Relaxed surfaces of FeTiW2 (Fm-3m)

Miller indices refer to the conventional cell with roughly a = 6.2 Å. A slab's termination, or an adsorbate's site, needn't be the most stable one. Unless it was free, the lattice is the bulk crystal's, which may come from another functional.

A (110) slab (5 Fe, 5 Ti and 10 W atoms, net moment 8.6 μB), relaxed in r2SCAN:
20
Lattice="4.3559 0 0 0 6.1601 0 0 0 23.4517" pbc="T T F"
Ti 0 3.08 7.213
Fe 0 0 7.47
W 2.178 1.501 7.501
W 2.178 4.659 7.501
W 0 1.583 9.49
W 0 4.577 9.49
Ti 2.178 0 9.561
Fe 2.178 3.08 9.574
Fe 0 0 11.726
W 2.178 1.546 11.726
Ti 0 3.08 11.726
W 2.178 4.614 11.726
Ti 2.178 0 13.891
Fe 2.178 3.08 13.878
W 0 1.583 13.962
W 0 4.577 13.962
Fe 0 0 15.981
W 2.178 1.501 15.951
W 2.178 4.659 15.951
Ti 0 3.08 16.239

A (311) slab (12 Fe, 12 Ti and 24 W atoms, net moment 19.6 μB), relaxed in r2SCAN:
48
Lattice="4.3559 0 0 0 14.4467 0 0 0 25.8841" pbc="T T F"
Ti 0 2.591 7.174
W 0 14.096 8.043
W 2.178 6.641 8.118
Fe 2.178 3.522 8.398
Fe 0 10.621 8.371
W 2.178 0.941 8.675
W 0 8.019 8.73
Ti 2.178 12.578 8.972
Ti 0 5.317 9.051
W 2.178 9.7 9.509
W 0 2.543 9.644
Fe 2.178 7.193 10.341
Fe 0 14.425 10.295
W 0 11.831 10.494
W 2.178 4.632 10.621
Ti 2.178 1.975 11.112
Ti 0 9.203 11.054
W 0 6.565 11.541
W 2.178 13.76 11.479
Fe 0 3.977 12.037
Fe 2.178 11.164 11.961
W 0 1.327 12.499
W 2.178 8.57 12.528
Ti 0 13.11 12.897
Ti 2.178 5.933 12.988
W 2.178 3.27 13.385
W 0 10.473 13.356
Fe 2.178 0.619 13.847
Fe 0 7.88 13.923
W 2.178 12.478 14.343
W 0 5.283 14.405
Ti 0 2.622 14.772
Ti 2.178 9.84 14.83
W 0 14.411 15.263
W 2.178 7.212 15.39
Fe 0 11.85 15.543
Fe 2.178 4.618 15.589
W 2.178 2.054 16.24
W 0 9.343 16.376
Ti 2.178 13.726 16.834
Ti 0 6.465 16.912
W 0 3.656 17.209
W 2.178 11.025 17.154
Fe 0 1.074 17.486
Fe 2.178 8.422 17.513
W 2.178 4.948 17.841
W 0 12.402 17.766
Ti 2.178 2.006 18.71

A (111) slab (3 Fe, 3 Ti and 6 W atoms, net moment 7 μB), relaxed in r2SCAN with the first 4 atoms held:
12
Lattice="4.3559 0 0 -2.1779 3.7723 0 0 0 24.5205" pbc="T T F"
Ti 2.178 1.257 10.927
W 0 0 11.816
Fe 0 2.515 12.705
W 2.178 1.257 13.594
Ti 0 2.515 7.352
W 2.178 1.257 8.432
Fe 0 0 9.189
W 0 2.515 9.953
Ti 0 0 14.443
W 0 2.515 15.576
Fe 2.178 1.257 16.148
W 0 0 16.832

A (331) slab (16 Fe, 16 Ti and 32 W atoms, net moment 31.7 μB), relaxed in r2SCAN:
64
Lattice="4.3559 0 0 0 18.9867 0 0 0 26.0458" pbc="T T F"
Ti 0 3.082 7.437
W 2.178 1.355 7.932
W 0 10.883 8.033
Fe 2.178 9.41 8.19
Fe 0 18.95 8.205
W 0 8.1 8.536
Ti 2.178 6.41 8.562
Ti 0 15.918 8.597
W 2.178 17.519 8.558
W 2.178 14.437 9.237
W 0 5.058 9.271
Fe 2.178 3.512 9.489
Fe 0 13.025 9.533
W 2.178 11.507 9.626
W 0 2.03 9.761
Ti 2.178 0.491 10.231
Ti 0 9.991 10.272
W 2.178 8.422 10.493
W 0 17.895 10.501
Fe 0 7.017 10.946
Fe 2.178 16.457 10.919
W 2.178 5.534 11.197
W 0 15.01 11.175
Ti 0 4.003 11.604
Ti 2.178 13.469 11.586
W 2.178 2.516 11.979
W 0 12.008 11.971
Fe 0 0.986 12.313
Fe 2.178 10.492 12.317
W 0 8.991 12.706
W 2.178 18.475 12.677
Ti 2.178 7.506 13.025
Ti 0 16.977 13.021
W 2.178 15.492 13.34
W 0 6.008 13.369
Fe 2.178 4.51 13.733
Fe 0 13.991 13.729
W 0 2.98 14.067
W 2.178 12.475 14.075
Ti 2.178 1.493 14.442
Ti 0 11.014 14.46
W 0 18.948 14.849
W 2.178 9.473 14.871
Fe 0 8.026 15.126
Fe 2.178 17.466 15.1
W 2.178 6.588 15.545
W 0 16.061 15.552
Ti 0 5.005 15.815
Ti 2.178 14.492 15.774
W 2.178 3.466 16.285
W 0 12.976 16.42
Fe 2.178 11.457 16.513
Fe 0 1.984 16.557
W 2.178 0.439 16.775
W 0 10.046 16.809
Ti 2.178 8.565 17.449
W 0 6.964 17.488
W 2.178 16.382 17.51
Ti 0 18.073 17.484
Fe 2.178 5.533 17.841
Fe 0 15.073 17.856
W 2.178 13.6 18.013
W 0 4.141 18.113
Ti 2.178 2.414 18.608

A (211) slab (9 Fe, 9 Ti and 18 W atoms, net moment 17.4 μB), relaxed in r2SCAN:
36
Lattice="4.3559 0 0 0 10.6696 0 0 0 24.7994" pbc="T T F"
Ti 2.178 9.445 6.994
W 2.178 1.159 7.528
Fe 2.178 3.755 7.543
W 2.178 6.893 7.759
Ti 0 5.413 8.483
Fe 0 0.088 8.567
W 0 2.662 8.563
W 0 8.165 8.572
W 2.178 9.684 9.667
W 2.178 4.494 9.848
Ti 2.178 1.777 9.889
Fe 2.178 7.075 10.078
W 0 0.848 11.095
W 0 6.222 11.12
Ti 0 8.891 11.146
Fe 0 3.557 11.151
Fe 2.178 0 12.4
W 2.178 2.644 12.36
Ti 2.178 5.335 12.4
W 2.178 8.025 12.439
Fe 0 7.113 13.649
Ti 0 1.778 13.654
W 0 4.448 13.679
W 0 9.822 13.705
Fe 2.178 3.595 14.722
Ti 2.178 8.893 14.911
W 2.178 6.176 14.951
W 2.178 0.986 15.133
W 0 2.505 16.227
W 0 8.008 16.236
Fe 0 10.581 16.232
Ti 0 5.257 16.316
W 2.178 3.777 17.041
Fe 2.178 6.915 17.256
W 2.178 9.51 17.272
Ti 2.178 1.224 17.806

A (221) slab (10 Fe, 10 Ti and 20 W atoms, net moment 22.5 μB), relaxed in r2SCAN:
40
Lattice="4.3559 0 0 0 13.0676 0 0 0 25.0068" pbc="T T F"
W 2.178 1.366 7.727
Ti 2.178 6.593 7.894
Fe 0 12.96 8.03
W 2.178 11.703 8.504
W 0 4.935 8.583
Ti 0 10.039 8.693
Fe 2.178 3.619 9.022
W 0 2.125 9.237
W 2.178 8.763 9.526
Fe 0 7.254 9.901
Ti 2.178 0.694 10.044
W 2.178 5.839 10.337
W 0 12.237 10.428
Ti 0 4.34 10.953
Fe 2.178 10.895 11.015
W 0 9.468 11.399
W 2.178 2.891 11.498
Fe 0 1.433 12.015
Ti 2.178 8.003 11.962
W 0 6.571 12.43
W 2.178 13.03 12.577
Fe 2.178 5.1 12.992
Ti 0 11.598 13.044
W 0 3.643 13.509
W 2.178 10.133 13.608
Fe 0 8.707 13.992
Ti 2.178 2.194 14.054
W 2.178 7.364 14.579
W 0 0.694 14.67
Ti 0 5.84 14.963
Fe 2.178 12.347 15.106
W 0 10.838 15.481
W 2.178 4.409 15.77
Fe 0 2.915 15.985
Ti 2.178 9.563 16.314
W 2.178 1.598 16.424
W 0 7.898 16.503
Fe 2.178 6.642 16.977
Ti 0 13.008 17.113
W 0 5.168 17.28
